Relaxed structures from a DFT study of P on As's site at the coherent twin boundary on (111) in GaAs (F-43m); a rotation twin

They can include metastable forms, forms that only their symmetry keeps from distorting, and reference structures, such as a clean host or a free molecule. Many lattices were held, and may come from another functional. Learned potentials proposed many of the starting structures, and made any amorphous part.

A periodic cell with the fault and a point defect at one site (119 As, 120 Ga and 1 P atoms), relaxed in r2SCAN:
240
Lattice="12.0318 -6.9465 0 0 13.8931 0 0 0 32.7749" pbc="T T T"
As 6.017 -3.475 2.443
As 10.032 -3.477 2.449
As 0.001 0 2.446
As 4.011 0 2.445
As 8.023 -0.001 2.443
As 2.006 3.473 2.445
As 6.011 3.47 2.449
As 10.025 3.473 2.443
As 0 6.948 2.443
As 4.01 6.947 2.443
As 8.02 6.945 2.442
As 2.006 10.425 2.449
Ga 8.023 -4.632 3.262
Ga 2.006 -1.15 3.272
Ga 6.018 -1.159 3.26
Ga 10.028 -1.159 3.261
Ga 0.007 2.311 3.272
Ga 4.005 2.312 3.272
Ga 8.021 2.315 3.262
Ga 2.006 5.79 3.26
Ga 6.015 5.788 3.261
Ga 10.026 5.788 3.26
Ga 0.001 9.263 3.261
Ga 4.011 9.263 3.262
As 8.022 -4.633 5.716
As 6.017 -1.158 5.714
As 10.028 -1.158 5.716
As 2.006 -1.147 5.73
As 0.009 2.311 5.73
As 4.002 2.311 5.73
As 8.02 2.314 5.716
As 2.005 5.79 5.714
As 6.014 5.789 5.716
As 10.026 5.788 5.714
As -0.001 9.264 5.716
As 4.011 9.264 5.716
Ga 10.028 -5.79 6.539
Ga 4.012 -2.313 6.539
Ga 8.023 -2.316 6.537
Ga 6.015 1.157 6.539
Ga 10.027 1.158 6.54
Ga 0.002 4.631 6.539
Ga 4.009 4.631 6.539
Ga 8.02 4.631 6.537
Ga 2.006 8.106 6.537
Ga 6.016 8.105 6.54
Ga 0 11.58 6.539
Ga 2.006 1.158 6.601
As 10.044 -5.79 9.007
As 4.002 -2.299 9.007
As 8.024 -2.317 9.006
P 2.004 1.158 9.006
As 5.998 1.156 9.007
As 10.026 1.158 9.008
As 0.009 4.617 9.007
As 4 4.616 9.007
As 8.018 4.63 9.006
As 2.005 8.108 9.006
As 6.015 8.104 9.008
As 0.008 11.594 9.007
Ga 8.03 -4.634 9.825
Ga 6.017 -1.159 9.825
Ga 10.033 -1.165 9.825
Ga 2.005 -1.098 9.806
Ga 0.05 2.286 9.806
Ga 3.958 2.286 9.804
Ga 8.01 2.312 9.825
Ga 2.005 5.791 9.825
Ga 6.007 5.782 9.825
Ga 10.024 5.788 9.825
Ga 0.002 9.273 9.825
Ga 4.008 9.272 9.825
As 8.023 -4.633 12.278
As 6.015 -1.157 12.279
As 10.029 -1.158 12.278
As 2.005 -1.147 12.265
As 0.009 2.31 12.265
As 4.001 2.311 12.264
As 8.019 2.314 12.278
As 2.005 5.789 12.279
As 6.013 5.789 12.278
As 10.027 5.789 12.279
As -0.001 9.265 12.278
As 4.011 9.265 12.278
Ga 6.017 -3.473 13.096
Ga 10.033 -3.477 13.086
Ga 0.001 0.001 13.097
Ga 4.009 0.002 13.096
Ga 8.021 -0.002 13.096
Ga 2.005 3.471 13.096
Ga 6.008 3.47 13.085
Ga 10.024 3.474 13.096
Ga 0.001 6.948 13.097
Ga 4.008 6.948 13.096
Ga 8.02 6.945 13.096
Ga 2.005 10.428 13.086
As 10.03 -3.475 15.545
As 6.012 3.471 15.544
As 2.005 10.425 15.545
As 6.017 -3.473 15.552
As 0 0.001 15.552
As 4.01 0.001 15.552
As 8.022 -0.001 15.552
As 2.005 3.473 15.552
As 10.025 3.473 15.552
As 0 6.948 15.552
As 4.01 6.948 15.552
As 8.02 6.946 15.552
Ga 10.026 -5.789 16.37
Ga 4.011 -2.315 16.369
Ga 8.024 -2.318 16.367
Ga 2.005 1.158 16.371
Ga 6.016 1.158 16.37
Ga 10.026 1.158 16.371
Ga 0 4.631 16.37
Ga 4.01 4.631 16.369
Ga 8.017 4.629 16.367
Ga 2.005 8.108 16.367
Ga 6.015 8.104 16.371
Ga -0.001 11.578 16.37
As 10.026 -5.789 18.826
As 4.01 -2.315 18.826
As 8.023 -2.316 18.824
As 2.005 1.158 18.828
As 6.016 1.158 18.826
As 10.027 1.158 18.827
As 0 4.631 18.826
As 4.011 4.631 18.826
As 8.02 4.63 18.824
As 2.005 8.106 18.825
As 6.016 8.104 18.827
As 0 11.578 18.826
Ga 8.021 -4.631 19.645
Ga 2.005 -1.158 19.646
Ga 6.016 -1.159 19.643
Ga 10.027 -1.158 19.645
Ga -0.001 2.315 19.646
Ga 4.011 2.315 19.646
Ga 8.021 2.315 19.645
Ga 2.005 5.79 19.643
Ga 6.015 5.788 19.645
Ga 10.025 5.788 19.643
Ga 0 9.262 19.645
Ga 4.01 9.262 19.645
As 8.021 -4.632 22.1
As 2.005 -1.158 22.1
As 6.016 -1.158 22.098
As 10.027 -1.158 22.1
As 0 2.315 22.1
As 4.011 2.315 22.101
As 8.021 2.315 22.1
As 2.005 5.789 22.098
As 6.016 5.788 22.1
As 10.026 5.788 22.098
As 0 9.262 22.1
As 4.011 9.262 22.1
Ga 6.016 -3.474 22.924
Ga 10.026 -3.474 22.924
Ga -0.001 -0.001 22.925
Ga 4.011 -0.001 22.924
Ga 8.021 -0.001 22.924
Ga 2.005 3.473 22.924
Ga 6.016 3.473 22.925
Ga 10.026 3.473 22.924
Ga 0 6.946 22.925
Ga 4.01 6.946 22.924
Ga 8.021 6.946 22.924
Ga 2.005 10.419 22.924
As 6.017 -3.474 25.394
As 10.027 -3.474 25.394
As 0 -0.001 25.394
As 4.011 -0.001 25.394
As 8.022 -0.001 25.394
As 2.006 3.473 25.394
As 6.016 3.473 25.394
As 10.027 3.473 25.394
As 0.001 6.946 25.394
As 4.011 6.946 25.394
As 8.022 6.946 25.394
As 2.006 10.419 25.394
Ga 8.022 -4.631 26.215
Ga 2.006 -1.158 26.214
Ga 6.017 -1.158 26.215
Ga 10.028 -1.158 26.215
Ga 0.001 2.315 26.214
Ga 4.011 2.315 26.214
Ga 8.022 2.315 26.215
Ga 2.006 5.789 26.216
Ga 6.017 5.788 26.214
Ga 10.027 5.788 26.216
Ga 0.001 9.262 26.214
Ga 4.012 9.262 26.214
As 8.022 -4.632 28.669
As 2.006 -1.159 28.669
As 6.017 -1.159 28.67
As 10.027 -1.159 28.669
As 0 2.315 28.669
As 4.011 2.314 28.669
As 8.021 2.314 28.669
As 2.006 5.789 28.67
As 6.016 5.788 28.669
As 10.026 5.788 28.67
As 0 9.262 28.669
As 4.011 9.261 28.669
Ga 10.028 -5.789 29.488
Ga 4.011 -2.316 29.488
Ga 8.023 -2.317 29.488
Ga 2.006 1.157 29.487
Ga 6.016 1.157 29.488
Ga 10.027 1.157 29.487
Ga 0.001 4.63 29.488
Ga 4.011 4.63 29.488
Ga 8.021 4.63 29.488
Ga 2.006 8.105 29.489
Ga 6.016 8.104 29.487
Ga 0.001 11.577 29.488
As 10.027 -5.79 31.944
As 4.011 -2.316 31.944
As 8.024 -2.318 31.945
As 2.006 1.157 31.944
As 6.016 1.156 31.945
As 10.027 1.157 31.943
As 0.001 4.63 31.944
As 4.01 4.63 31.945
As 8.019 4.629 31.945
As 2.006 8.106 31.945
As 6.016 8.103 31.943
As 0 11.577 31.945
Ga 6.017 -3.474 32.762
Ga 10.03 -3.475 32.766
Ga 0.001 0 32.764
Ga 4.011 -0.001 32.763
Ga 8.023 -0.001 32.762
Ga 2.006 3.472 32.763
Ga 6.014 3.471 32.767
Ga 10.027 3.473 32.762
Ga 0.001 6.947 32.762
Ga 4.011 6.946 32.762
Ga 8.022 6.945 32.762
Ga 2.006 10.422 32.766

A periodic cell with the fault and a point defect at one site (119 As, 120 Ga and 1 P atoms), relaxed in r2SCAN:
240
Lattice="12.0318 -6.9465 0 0 13.8931 0 0 0 32.7749" pbc="T T T"
Ga 4.011 0.008 -0.003
Ga 2.012 3.47 -0.003
Ga 6.01 3.47 -0.002
As 6.017 -3.473 2.444
As 10.027 -3.473 2.443
As 0.001 0.001 2.443
As 8.02 0.001 2.442
As 10.026 3.474 2.443
As 0 6.948 2.443
As 4.011 6.946 2.442
As 8.021 6.947 2.443
As 2.005 10.421 2.443
As 4.011 0.012 2.457
As 2.015 3.468 2.457
As 6.007 3.468 2.458
Ga 8.022 -4.63 3.262
Ga 2.008 -1.157 3.26
Ga 6.014 -1.157 3.26
Ga 10.026 -1.156 3.258
Ga 0.002 2.318 3.26
Ga 4.011 2.316 3.324
Ga 8.02 2.318 3.26
Ga 2.005 5.788 3.26
Ga 6.017 5.788 3.261
Ga 10.028 5.791 3.258
Ga 0 9.263 3.262
Ga 4.011 9.261 3.258
As 8.021 -4.631 5.716
As 10.025 -1.156 5.712
As 2.015 -1.142 5.713
As 6.008 -1.142 5.713
As 0.018 2.316 5.713
P 4.011 2.316 5.715
As 8.004 2.316 5.713
As 2.014 5.775 5.713
As 6.007 5.774 5.714
As 10.029 5.791 5.712
As 0 9.263 5.716
As 4.011 9.26 5.712
Ga 10.037 -5.786 6.535
Ga 4.011 -2.315 6.532
Ga 8.015 -2.307 6.536
Ga 2.057 1.188 6.516
Ga 5.965 1.188 6.516
Ga 10.018 1.161 6.536
Ga 0 4.632 6.532
Ga 4.01 4.573 6.516
Ga 8.022 4.632 6.532
Ga 2.009 8.096 6.536
Ga 6.013 8.096 6.536
Ga 0.007 11.587 6.536
As 10.029 -5.787 9.004
As 8.02 -2.314 9.004
As 12.03 -2.314 9.002
As 2.015 1.163 8.991
As 6.007 1.163 8.99
As 10.024 1.159 9.004
As 4.011 4.621 8.991
As 8.022 4.633 9.002
As 2.005 8.103 9.004
As 6.015 8.102 9.004
As 0.002 11.58 9.004
As 4.011 11.576 9.001
Ga 8.02 -4.631 9.822
Ga 2.008 -1.153 9.817
Ga 6.013 -1.154 9.818
Ga 10.025 -1.157 9.824
Ga 0.005 2.315 9.818
Ga 4.011 2.316 9.833
Ga 8.015 2.316 9.818
Ga 2.007 5.784 9.817
Ga 6.013 5.784 9.818
Ga 10.027 5.79 9.824
Ga -0.001 9.262 9.823
Ga 4.01 9.261 9.824
As 8.022 -4.631 12.277
As 2.006 -1.155 12.273
As 6.016 -1.156 12.274
As 10.027 -1.158 12.278
As 0.003 2.315 12.274
As 4.011 2.315 12.284
As 8.019 2.315 12.274
As 2.007 5.787 12.273
As 6.014 5.787 12.274
As 10.027 5.789 12.278
As 0 9.262 12.277
As 4.011 9.262 12.278
Ga 6.016 -3.472 13.094
Ga 10.028 -3.475 13.093
Ga 0.001 0 13.095
Ga 4.011 -0.001 13.097
Ga 8.021 0 13.095
Ga 2.005 3.473 13.097
Ga 6.017 3.473 13.098
Ga 10.025 3.472 13.093
Ga 0.001 6.946 13.094
Ga 4.01 6.946 13.095
Ga 8.02 6.945 13.094
Ga 2.005 10.422 13.093
As 6.016 -3.473 15.551
As 10.027 -3.474 15.55
As 0 0 15.552
As 4.011 -0.001 15.553
As 8.021 0 15.551
As 2.005 3.473 15.553
As 6.017 3.473 15.554
As 10.026 3.473 15.55
As 0.001 6.946 15.551
As 4.011 6.946 15.551
As 8.021 6.946 15.551
As 2.006 10.42 15.55
Ga 10.026 -5.789 16.37
Ga 4.011 -2.316 16.371
Ga 8.022 -2.316 16.37
Ga 2.005 1.157 16.371
Ga 6.016 1.157 16.371
Ga 10.027 1.157 16.37
Ga 0 4.631 16.371
Ga 4.011 4.631 16.371
Ga 8.021 4.631 16.372
Ga 2.005 8.104 16.37
Ga 6.016 8.104 16.37
Ga 0 11.577 16.37
As 10.026 -5.789 18.827
As 4.011 -2.316 18.828
As 8.021 -2.316 18.827
As 2.005 1.157 18.827
As 6.016 1.157 18.828
As 10.027 1.157 18.827
As 0 4.631 18.828
As 4.011 4.631 18.828
As 8.021 4.631 18.828
As 2.006 8.104 18.827
As 6.016 8.104 18.827
As 0 11.577 18.826
Ga 8.021 -4.631 19.646
Ga 2.004 -1.158 19.646
Ga 6.016 -1.159 19.646
Ga 10.026 -1.158 19.646
Ga -0.001 2.315 19.646
Ga 4.011 2.315 19.646
Ga 8.021 2.315 19.646
Ga 2.005 5.789 19.646
Ga 6.016 5.788 19.646
Ga 10.027 5.789 19.646
Ga 0 9.261 19.646
Ga 4.011 9.262 19.646
As 8.021 -4.631 22.101
As 2.005 -1.158 22.101
As 6.016 -1.158 22.101
As 10.027 -1.158 22.101
As 0 2.315 22.101
As 4.011 2.315 22.101
As 8.021 2.315 22.101
As 2.005 5.789 22.101
As 6.016 5.789 22.101
As 10.026 5.789 22.101
As 0 9.262 22.101
As 4.011 9.262 22.101
Ga 6.016 -3.473 22.926
Ga 10.026 -3.473 22.925
Ga -0.001 0 22.926
Ga 4.01 0 22.925
Ga 8.021 -0.001 22.926
Ga 2.005 3.473 22.925
Ga 6.016 3.473 22.926
Ga 10.026 3.473 22.925
Ga 0 6.946 22.926
Ga 4.01 6.947 22.926
Ga 8.021 6.946 22.925
Ga 2.005 10.42 22.925
As 6.016 -3.473 25.395
As 10.027 -3.473 25.395
As -0.001 0 25.396
As 4.011 0 25.395
As 8.022 0 25.396
As 2.005 3.473 25.394
As 6.016 3.473 25.395
As 10.026 3.473 25.395
As 0 6.946 25.395
As 4.011 6.947 25.396
As 8.021 6.947 25.395
As 2.005 10.42 25.395
Ga 8.022 -4.631 26.215
Ga 2.006 -1.157 26.216
Ga 6.016 -1.157 26.216
Ga 10.028 -1.158 26.217
Ga 0.001 2.316 26.216
Ga 4.011 2.316 26.215
Ga 8.022 2.316 26.216
Ga 2.006 5.789 26.216
Ga 6.016 5.789 26.216
Ga 10.026 5.788 26.217
Ga 0.001 9.262 26.215
Ga 4.011 9.264 26.217
As 8.021 -4.631 28.669
As 2.005 -1.157 28.671
As 6.016 -1.157 28.671
As 10.029 -1.159 28.672
As 0 2.315 28.67
As 4.011 2.315 28.67
As 8.021 2.315 28.671
As 2.006 5.789 28.671
As 6.016 5.788 28.671
As 10.024 5.788 28.671
As 0 9.262 28.669
As 4.01 9.264 28.672
Ga 10.027 -5.789 29.488
Ga 4.011 -2.313 29.493
Ga 8.022 -2.315 29.488
Ga 2.006 1.158 29.489
Ga 6.016 1.158 29.489
Ga 10.027 1.158 29.488
Ga 0.003 4.63 29.493
Ga 4.011 4.63 29.489
Ga 8.019 4.63 29.493
Ga 2.006 8.105 29.488
Ga 6.016 8.105 29.488
Ga 0 11.578 29.488
As 10.026 -5.789 31.943
As 8.022 -2.316 31.944
As 2.006 1.158 31.946
As 6.016 1.158 31.946
As 10.027 1.158 31.944
As 4.011 4.631 31.946
As 2.006 8.106 31.944
As 6.016 8.105 31.944
As -0.001 11.578 31.944
As 4.011 -2.31 31.95
As 0.005 4.629 31.951
As 8.016 4.628 31.951
Ga 6.017 -3.472 32.763
Ga 10.028 -3.473 32.762
Ga 0 0.001 32.763
Ga 8.022 0 32.762
Ga 10.026 3.473 32.763
Ga 0.001 6.947 32.763
Ga 4.011 6.947 32.762
Ga 8.021 6.947 32.763
Ga 2.006 10.422 32.762

A periodic cell with the fault and a point defect at one site (119 As, 120 Ga and 1 P atoms), relaxed in r2SCAN:
240
Lattice="12.0318 -6.9465 0 0 13.8931 0 0 0 32.7749" pbc="T T T"
As 6.016 -3.471 2.444
As 10.028 -3.473 2.444
As 0 0.001 2.444
As 4.011 0.001 2.443
As 8.021 0 2.443
As 2.005 3.474 2.443
As 6.016 3.474 2.444
As 10.025 3.473 2.444
As 0.001 6.947 2.444
As 4.01 6.947 2.443
As 8.02 6.946 2.444
As 2.005 10.422 2.444
Ga 8.021 -4.63 3.261
Ga 2.005 -1.155 3.264
Ga 6.016 -1.156 3.264
Ga 10.027 -1.157 3.261
Ga 0.002 2.315 3.264
Ga 4.011 2.316 3.26
Ga 8.02 2.315 3.264
Ga 2.007 5.789 3.264
Ga 6.015 5.789 3.264
Ga 10.026 5.789 3.261
Ga 0 9.263 3.261
Ga 4.011 9.263 3.261
As 8.02 -4.63 5.715
As 2.005 -1.154 5.72
As 6.015 -1.154 5.719
As 10.026 -1.157 5.716
As 0.002 2.315 5.72
As 4.01 2.316 5.715
As 8.018 2.315 5.719
As 2.007 5.788 5.72
As 6.012 5.787 5.72
As 10.025 5.789 5.715
As -0.001 9.263 5.715
As 4.01 9.263 5.716
Ga 10.027 -5.788 6.54
Ga 4.01 -2.315 6.541
Ga 8.02 -2.314 6.539
Ga 2.01 1.162 6.55
Ga 6.01 1.162 6.549
Ga 10.026 1.159 6.54
Ga -0.001 4.632 6.541
Ga 4.01 4.626 6.549
Ga 8.021 4.631 6.54
Ga 2.005 8.105 6.539
Ga 6.015 8.105 6.539
Ga 0 11.579 6.539
As 4.009 -2.314 9.009
As 8.02 -2.316 9.008
As 2.013 1.163 9.022
As 6.005 1.163 9.022
As 10.025 1.158 9.008
As 0 4.631 9.009
As 4.009 4.62 9.022
As 8.018 4.63 9.009
As 12.03 4.631 9.008
As 2.004 8.105 9.008
As 6.014 8.104 9.008
As 10.025 8.104 9.008
Ga 12.03 -4.633 9.828
Ga 2.002 -1.156 9.829
Ga 6.015 -1.157 9.829
Ga 10.026 -1.159 9.827
Ga 8.018 2.313 9.829
Ga 12.03 2.316 9.829
Ga 2.005 5.789 9.829
Ga 6.012 5.788 9.828
Ga 10.023 5.788 9.827
Ga 4.009 9.263 9.827
Ga 8.019 9.262 9.828
Ga 4.009 2.315 9.888
As 10.027 -1.16 12.28
As 2.013 -1.143 12.281
As 6.007 -1.144 12.281
As 0.016 2.314 12.281
P 4.009 2.314 12.278
As 8.003 2.315 12.281
As 2.013 5.773 12.281
As 6.006 5.773 12.281
As 10.024 5.787 12.281
As -0.001 9.261 12.282
As 4.01 9.263 12.281
As 8.021 9.261 12.282
Ga 6.013 -3.465 13.097
Ga 10.035 -3.477 13.097
Ga 8.021 -0.001 13.096
Ga 4.01 0.058 13.076
Ga 2.055 3.442 13.076
Ga 5.963 3.442 13.076
Ga 10.016 3.47 13.097
Ga 0.005 6.939 13.097
Ga 4.009 6.945 13.096
Ga 8.013 6.938 13.097
Ga 12.03 6.945 13.096
Ga 2.007 10.428 13.097
As 4.011 0.01 15.537
As 2.014 3.467 15.537
As 6.007 3.466 15.538
As 6.016 -3.473 15.552
As 10.028 -3.477 15.551
As 0.001 -0.001 15.553
As 8.021 -0.001 15.552
As 10.026 3.47 15.551
As 0.003 6.945 15.552
As 4.01 6.945 15.552
As 8.019 6.944 15.551
As 2.005 10.421 15.552
Ga 4.011 -2.309 16.359
Ga 8.023 -2.317 16.37
Ga 2.007 1.158 16.37
Ga 6.014 1.157 16.37
Ga 10.027 1.154 16.37
Ga 0.006 4.626 16.359
Ga 4.01 4.627 16.37
Ga 8.015 4.625 16.359
Ga 12.03 4.631 16.37
Ga 2.007 8.104 16.37
Ga 6.014 8.104 16.37
Ga 10.026 8.1 16.37
As 4.012 -2.312 18.818
As 8.023 -2.317 18.826
As 2.007 1.157 18.826
As 6.016 1.157 18.826
As 10.028 1.156 18.825
As 0.005 4.628 18.818
As 4.011 4.63 18.825
As 8.018 4.627 18.818
As 2.007 8.104 18.826
As 6.016 8.104 18.825
As 10.027 8.102 18.826
As 0 11.576 18.826
Ga 8.022 -4.633 19.644
Ga 2.006 -1.159 19.643
Ga 6.017 -1.159 19.643
Ga 10.03 -1.161 19.64
Ga 0.001 2.314 19.643
Ga 4.012 2.314 19.645
Ga 8.022 2.314 19.643
Ga 2.006 5.787 19.643
Ga 6.016 5.787 19.643
Ga 10.024 5.785 19.64
Ga 0.001 9.26 19.644
Ga 4.012 9.265 19.641
As 8.022 -4.632 22.099
As 2.007 -1.158 22.098
As 6.017 -1.159 22.098
As 10.03 -1.16 22.096
As 0.002 2.315 22.098
As 4.012 2.315 22.099
As 8.023 2.315 22.098
As 2.007 5.788 22.098
As 6.017 5.788 22.097
As 10.027 5.787 22.096
As 0.002 9.261 22.099
As 4.012 9.263 22.097
Ga 6.017 -3.474 22.923
Ga 10.028 -3.475 22.923
Ga 0 -0.001 22.921
Ga 4.012 -0.001 22.923
Ga 8.023 -0.002 22.921
Ga 2.006 3.472 22.923
Ga 6.017 3.472 22.923
Ga 10.027 3.472 22.923
Ga 0.001 6.945 22.923
Ga 4.012 6.946 22.921
Ga 8.022 6.945 22.922
Ga 2.007 10.419 22.923
As 6.018 -3.474 25.392
As 10.029 -3.474 25.392
As 0.002 -0.001 25.391
As 4.013 -0.001 25.392
As 8.024 -0.001 25.391
As 2.007 3.473 25.393
As 6.018 3.473 25.392
As 10.028 3.473 25.392
As 0.002 6.946 25.392
As 4.012 6.946 25.391
As 8.023 6.946 25.392
As 2.007 10.419 25.392
Ga 8.023 -4.631 26.213
Ga 2.007 -1.158 26.213
Ga 6.019 -1.158 26.213
Ga 10.029 -1.158 26.213
Ga 0.002 2.315 26.213
Ga 4.013 2.315 26.213
Ga 8.024 2.315 26.213
Ga 2.008 5.789 26.213
Ga 6.018 5.789 26.213
Ga 10.029 5.788 26.213
Ga 0.002 9.262 26.213
Ga 4.013 9.262 26.213
As 8.023 -4.631 28.668
As 2.006 -1.158 28.668
As 6.017 -1.158 28.668
As 10.028 -1.158 28.667
As 0.001 2.315 28.668
As 4.012 2.315 28.668
As 8.023 2.315 28.667
As 2.007 5.789 28.668
As 6.017 5.789 28.668
As 10.028 5.788 28.668
As 0.001 9.262 28.668
As 4.012 9.262 28.668
Ga 10.028 -5.789 29.487
Ga 4.012 -2.316 29.486
Ga 8.023 -2.316 29.487
Ga 2.007 1.157 29.487
Ga 6.017 1.158 29.486
Ga 10.028 1.157 29.486
Ga 0.002 4.631 29.486
Ga 4.012 4.631 29.486
Ga 8.022 4.631 29.486
Ga 2.007 8.104 29.487
Ga 6.017 8.105 29.487
Ga 0.001 11.578 29.487
As 10.027 -5.789 31.943
As 4.011 -2.315 31.942
As 8.022 -2.315 31.943
As 2.006 1.158 31.943
As 6.016 1.158 31.943
As 10.028 1.158 31.943
As 0.001 4.631 31.943
As 4.011 4.631 31.943
As 8.022 4.631 31.942
As 2.006 8.105 31.943
As 6.016 8.105 31.943
As 0 11.578 31.943
Ga 6.017 -3.472 32.763
Ga 10.028 -3.473 32.762
Ga 0.001 0.001 32.762
Ga 4.012 0 32.762
Ga 8.022 0.001 32.762
Ga 2.006 3.474 32.762
Ga 6.017 3.474 32.762
Ga 10.027 3.473 32.762
Ga 0.002 6.947 32.763
Ga 4.012 6.947 32.762
Ga 8.022 6.947 32.762
Ga 2.006 10.421 32.762
